Relaxed structures: P21/c MoO2(100) on I4/mcm W2B(101)

3 cells of MoO2(100) on 4 of W2B(101), with [001] along [010]; the film is strained by +0.1% and −1.7% in the plane and +0.6% along its normal. The learned potential PET-MAD placed the film on the substrate, for up to three pairs of terminations. DFT then relaxed up to 6 Å on each side of the interface, with the rest of the substrate held and the rest of the film rigid, and the same atoms of each slab alone.

The interface (28 B, 36 Mo, 72 O and 56 W atoms), relaxed in r2SCAN+rVV10:
192
Lattice="-3.3506 4.4143 0 -11.6313 -8.8286 0 0 0 40.32" pbc="T T F"
W -13.93 -4.921 7.186
W -9.347 -4.921 7.186
W -8.115 -0.507 7.186
W -3.532 -0.507 7.186
B -9.508 -7.204 7.296
B -8.275 -2.789 7.296
B -3.692 -2.789 7.296
B -2.46 1.625 7.296
W -11.761 -6.675 7.583
W -10.529 -2.26 7.583
W -5.946 -2.26 7.583
W -4.713 2.154 7.583
W -11.764 -4.295 8.736
W -7.181 -4.295 8.736
W -5.949 0.12 8.736
W -1.365 0.12 8.736
B -10.706 -8.083 9.162
B -9.473 -3.669 9.162
B -4.89 -3.669 9.162
B -3.658 0.745 9.162
W -9.537 -6.046 9.419
W -8.304 -1.631 9.419
W -3.721 -1.631 9.419
W -2.489 2.783 9.419
W -11.856 -6.682 10.636
W -10.623 -2.268 10.636
W -6.04 -2.268 10.636
W -4.807 2.146 10.636
B -10.701 -4.63 10.911
B -6.118 -4.63 10.911
B -4.886 -0.216 10.911
B -0.302 -0.216 10.911
W -12.975 -4.064 11.206
W -8.392 -4.064 11.206
W -7.16 0.35 11.206
W -2.577 0.35 11.206
W -9.609 -6.11 12.433
W -8.377 -1.695 12.433
W -3.793 -1.695 12.433
W -2.561 2.719 12.433
B -11.901 -5.554 12.721
B -7.317 -5.554 12.721
B -6.085 -1.14 12.721
B -1.502 -1.14 12.721
W -11.982 -7.911 13.009
W -10.749 -3.496 13.009
W -6.166 -3.496 13.009
W -4.934 0.918 13.009
W -13.044 -4.086 14.235
W -8.474 -4.129 14.249
W -2.657 0.301 14.24
W -7.242 0.282 14.255
B -13.081 -6.423 14.434
B -8.512 -6.45 14.516
B -7.311 -2.067 14.542
B -2.705 -2.052 14.482
W -10.815 -5.913 14.828
W -9.603 -1.498 14.835
W -5.013 -1.523 14.847
W -3.764 2.897 14.829
W -12.133 -7.943 15.953
W -6.268 -3.562 16.025
W -10.873 -3.542 16.023
W -5.027 0.857 15.999
B -8.572 -2.982 16.306
B -9.854 -7.414 16.383
B -4.052 -3.031 16.42
B -2.784 1.37 16.432
W -13.175 -5.376 16.596
W -2.785 -1 16.628
W -8.629 -5.36 16.698
W -7.36 -0.957 16.694
B -10.903 -8.267 17.793
W -10.983 -5.992 17.93
B -3.714 0.665 17.916
W -3.815 2.97 17.856
B -5.037 -3.761 17.975
W -9.67 -1.636 17.953
W -5.04 -1.506 18.007
B -9.809 -3.905 18.069
W -6.114 1.11 18.326
W -12.111 -3.373 18.402
W -7.515 -3.347 18.352
W -1.534 1.072 18.37
O -11.999 -6.721 19.754
O -4.579 -0.876 19.905
O -13.083 -4.1 20.009
O -9.351 -1.371 19.954
O -5.547 1.815 20.053
O -7.939 -3.874 20.155
Mo -3.774 0.973 20.341
Mo -11.65 -8.674 20.587
Mo -4.095 -2.67 20.601
Mo -7.796 -5.739 20.745
Mo -11.422 -4.984 20.672
Mo -7.608 -1.96 20.71
O -1.952 0.26 21.108
O -3.239 2.686 21.136
O -9.654 -5.706 21.223
O -7.201 -0.182 21.221
O -10.954 -3.239 21.259
O -5.851 -2.695 21.291
O -11.212 -7.715 22.293
O -12.535 -5.274 22.296
O -3.451 -1.778 22.296
O -4.735 0.68 22.27
O -7.282 -4.766 22.418
O -8.651 -2.319 22.362
Mo -2.988 0.044 22.777
Mo -6.612 0.752 22.838
Mo -2.793 3.625 22.827
Mo -10.741 -5.917 22.877
Mo -6.858 -2.932 22.925
Mo -10.52 -2.264 22.917
O -9.012 -6.717 23.628
O -10.206 -4.162 23.637
O -6.331 -1.155 23.624
O -1.269 -0.799 23.583
O -2.454 1.746 23.614
O -5.087 -3.718 23.653
O -11.485 -6.474 24.694
O -13.64 -4.626 24.667
O -7.603 -3.512 24.735
O -9.747 -1.673 24.721
O -3.712 -0.574 24.655
O -5.854 1.27 24.684
Mo -9.752 -7.29 25.454
Mo -13.298 -6.502 25.451
Mo -5.875 -4.347 25.454
Mo -9.421 -3.559 25.451
Mo -1.998 -1.404 25.454
Mo -5.544 -0.616 25.451
O -9.329 -5.46 26.013
O -11.298 -3.484 26.009
O -5.451 -2.517 26.013
O -7.421 -0.541 26.009
O -1.574 0.426 26.013
O -3.544 2.402 26.009
O -10.823 -7.512 27.107
O -12.798 -5.538 27.108
O -6.946 -4.569 27.107
O -8.921 -2.595 27.108
O -3.069 -1.626 27.107
O -5.044 0.348 27.108
Mo -8.819 -4.492 27.665
Mo -12.368 -3.707 27.667
Mo -4.942 -1.55 27.665
Mo -8.491 -0.764 27.667
Mo -1.065 1.393 27.665
Mo -4.613 2.179 27.667
O -8.503 -6.375 28.458
O -10.639 -4.521 28.458
O -4.626 -3.433 28.458
O -6.762 -1.578 28.458
O -0.749 -0.49 28.458
O -2.885 1.365 28.458
O -11.891 -6.878 29.505
O -13.122 -4.334 29.5
O -8.014 -3.935 29.505
O -9.245 -1.391 29.5
O -4.137 -0.992 29.505
O -5.368 1.552 29.5
Mo -11.565 -8.734 30.263
Mo -7.688 -5.792 30.263
Mo -11.424 -5.146 30.262
Mo -3.811 -2.849 30.263
Mo -7.547 -2.203 30.262
Mo -3.67 0.74 30.262
O -9.578 -5.72 30.82
O -10.984 -3.308 30.819
O -5.701 -2.777 30.82
O -7.107 -0.365 30.819
O -1.824 0.166 30.82
O -3.23 2.578 30.819
O -11.007 -7.83 31.99
O -12.443 -5.439 31.988
O -7.13 -4.887 31.99
O -8.565 -2.496 31.988
O -3.252 -1.944 31.99
O -4.688 0.446 31.988
Mo -10.545 -5.921 32.446
Mo -6.668 -2.978 32.446
Mo -10.526 -2.428 32.445
Mo -2.791 -0.035 32.446
Mo -6.649 0.515 32.445
Mo -2.772 3.458 32.445
O -8.851 -6.616 33.199
O -10.313 -4.249 33.198
O -4.974 -3.673 33.199
O -6.436 -1.306 33.198
O -1.097 -0.73 33.199
O -2.559 1.637 33.198

The strained slab of P21/c MoO2(100) alone (36 Mo and 72 O atoms), relaxed in r2SCAN+rVV10:
108
Lattice="-3.3506 4.4143 0 -11.6313 -8.8286 0 0 0 26.88" pbc="T T F"
O -11.597 -6.695 6.833
O -13.005 -4.284 6.833
O -7.72 -3.752 6.833
O -9.128 -1.342 6.833
O -3.842 -0.809 6.833
O -5.25 1.601 6.833
Mo -11.33 -8.537 7.588
Mo -7.453 -5.594 7.588
Mo -11.303 -5.037 7.588
Mo -3.576 -2.651 7.588
Mo -7.426 -2.094 7.589
Mo -3.549 0.849 7.589
O -9.418 -5.545 8.027
O -10.822 -3.131 8.027
O -5.541 -2.602 8.028
O -6.945 -0.189 8.027
O -1.663 0.341 8.028
O -3.067 2.754 8.027
O -10.902 -7.639 9.207
O -12.282 -5.208 9.207
O -7.025 -4.696 9.207
O -8.405 -2.265 9.207
O -3.148 -1.753 9.207
O -4.528 0.678 9.207
Mo -10.445 -5.802 9.748
Mo -14.175 -5.154 9.748
Mo -6.568 -2.859 9.748
Mo -10.298 -2.211 9.748
Mo -2.691 0.084 9.748
Mo -6.421 0.732 9.748
O -8.754 -6.624 10.498
O -9.959 -4.061 10.495
O -4.877 -3.682 10.498
O -6.082 -1.119 10.496
O -0.999 -0.738 10.498
O -2.204 1.824 10.495
O -11.23 -6.407 11.562
O -13.386 -4.561 11.564
O -7.353 -3.464 11.562
O -9.508 -1.619 11.563
O -3.475 -0.52 11.563
O -5.63 1.324 11.563
Mo -13.051 -6.444 12.332
Mo -9.174 -3.501 12.332
Mo -12.855 -2.818 12.335
Mo -5.296 -0.558 12.332
Mo -8.977 0.125 12.335
Mo -5.1 3.068 12.335
O -9.081 -5.402 12.893
O -11.05 -3.426 12.89
O -5.204 -2.459 12.893
O -7.173 -0.484 12.89
O -1.327 0.484 12.893
O -3.296 2.459 12.89
O -10.576 -7.454 13.988
O -12.55 -5.48 13.989
O -6.699 -4.511 13.988
O -8.673 -2.537 13.989
O -2.821 -1.569 13.988
O -4.796 0.406 13.989
Mo -12.449 -7.378 14.546
Mo -8.572 -4.435 14.546
Mo -12.12 -3.65 14.547
Mo -4.694 -1.492 14.546
Mo -8.243 -0.707 14.547
Mo -4.365 2.236 14.547
O -10.391 -4.463 15.338
O -11.606 -1.903 15.338
O -6.514 -1.52 15.338
O -7.729 1.039 15.338
O -2.637 1.423 15.338
O -3.852 3.982 15.338
O -11.643 -6.82 16.386
O -12.874 -4.277 16.381
O -7.766 -3.877 16.386
O -8.997 -1.334 16.381
O -3.889 -0.935 16.386
O -5.12 1.609 16.381
Mo -11.176 -5.088 17.143
Mo -14.668 -4.263 17.144
Mo -7.299 -2.145 17.143
Mo -10.791 -1.32 17.144
Mo -3.422 0.798 17.143
Mo -6.914 1.623 17.144
O -9.33 -5.662 17.701
O -10.736 -3.25 17.7
O -5.453 -2.719 17.701
O -6.859 -0.307 17.7
O -1.576 0.224 17.701
O -2.982 2.636 17.7
O -10.759 -7.772 18.87
O -12.195 -5.382 18.869
O -6.882 -4.829 18.87
O -8.318 -2.439 18.869
O -3.005 -1.886 18.87
O -4.44 0.504 18.869
Mo -10.297 -5.864 19.326
Mo -14.155 -5.313 19.326
Mo -6.42 -2.921 19.326
Mo -10.278 -2.37 19.326
Mo -2.543 0.022 19.326
Mo -6.401 0.573 19.326
O -10.065 -4.191 20.078
O -11.954 -2.144 20.08
O -6.188 -1.248 20.078
O -8.076 0.799 20.08
O -2.311 1.695 20.078
O -4.199 3.742 20.08
